Relaxed structures from a DFT study of the aqueous cleavage of the Si-As bond of Si(OH)3-AsH2 (a cluster model of arsenic-doped silicon) by HF; 3 further explicit waters

They can include metastable forms and fragments. Learned potentials proposed many of the starting structures.

The reactants' complex (1 As, 1 F, 12 H, 6 O and 1 Si atoms, singlet), relaxed in B3LYP-D4 in a continuum of water:
21
pbc="F F F"
O -0.625 0.261 -1.849
Si -1.474 0.112 -0.471
O -1.04 1.249 0.66
O -1.043 -1.327 0.229
As -3.763 0.121 -1.045
F 1.879 0.932 -1.828
O 1.442 -2.509 -0.018
O 2.681 -0.169 0.085
O 1.34 0.973 2.064
H 0.337 0.526 -1.843
H -1.33 2.166 0.529
H -1.432 -1.56 1.087
H -4.183 0.111 0.422
H -3.795 1.645 -1.131
H 0.477 1.148 1.622
H 1.516 -2.938 -0.885
H 0.519 -2.166 0.023
H 2.283 -1.091 0.044
H 2.298 0.395 -0.884
H 2.235 0.277 0.868
H 1.677 1.845 2.322

The products' complex (1 As, 1 F, 12 H, 6 O and 1 Si atoms, singlet), relaxed in B3LYP-D4 in a continuum of water:
21
pbc="F F F"
O -0.37 -1.431 1.247
Si -1.029 0 1.628
O -1.364 0.93 0.341
O -0.134 0.792 2.717
As 1.802 0.449 -1.71
F -2.42 -0.273 2.409
O -1.325 -2.687 -0.907
O -1.557 -0.215 -2.114
O 2.31 1.646 2.016
H -0.728 -1.943 0.468
H 2.449 1.416 1.082
H 0.768 1.122 2.455
H 1.935 1.834 -1.089
H 3.254 0.409 -2.173
H -2.186 -3.103 -0.744
H -1.52 -1.894 -1.456
H 2.095 -0.279 -0.404
H -0.675 -0.012 -2.482
H -2.2 0.095 -2.771
H 2.384 2.613 2.043
H -1.492 0.529 -0.556

An intermediate (1 As, 1 F, 12 H, 6 O and 1 Si atoms, singlet), relaxed in B3LYP-D4 in a continuum of water:
21
pbc="F F F"
O 0.039 -1.381 0.996
Si 1.196 -0.689 -0.034
O 0.693 0.96 0.445
O 0.696 -0.312 -1.607
As 3.47 -0.296 0.616
F 1.684 -2.279 -0.574
O -1.483 1.094 -2.43
O -1.652 1.669 0.086
O -2.535 -0.502 1.184
H 0.064 -2.35 0.991
H 0.976 1.204 1.338
H -2.148 0.894 0.521
H 3.172 0.544 1.853
H 3.627 -1.585 1.412
H 0.839 -1.044 -2.224
H -0.648 0.596 -2.229
H -1.217 1.83 -3.002
H -0.621 1.413 0.268
H -1.734 1.54 -0.92
H -2.795 -0.421 2.115
H -1.62 -0.884 1.194

An intermediate (1 As, 1 F, 12 H, 6 O and 1 Si atoms, singlet), relaxed in B3LYP-D4 in a continuum of water:
21
pbc="F F F"
O 1.398 -0.441 -1.164
Si 1.971 -0.996 0.276
O 1.52 -2.503 0.635
O 1.554 0.069 1.411
As -1.714 -2.249 0.502
F 3.575 -1.069 0.156
O -0.327 1.57 -1.237
O 0.835 2.647 0.854
O -2.586 0.733 -0.575
H 1.505 -0.972 -1.97
H 0.514 -2.627 0.673
H 1.366 1.02 1.215
H -2.483 -2.731 1.734
H -2.326 -3.325 -0.399
H -3.186 0.655 -1.335
H 0.279 0.775 -1.314
H -1.295 1.216 -0.973
H 0.279 3.051 1.541
H 0.042 2.093 -0.458
H -2.453 -0.21 -0.238
H 1.533 3.296 0.666
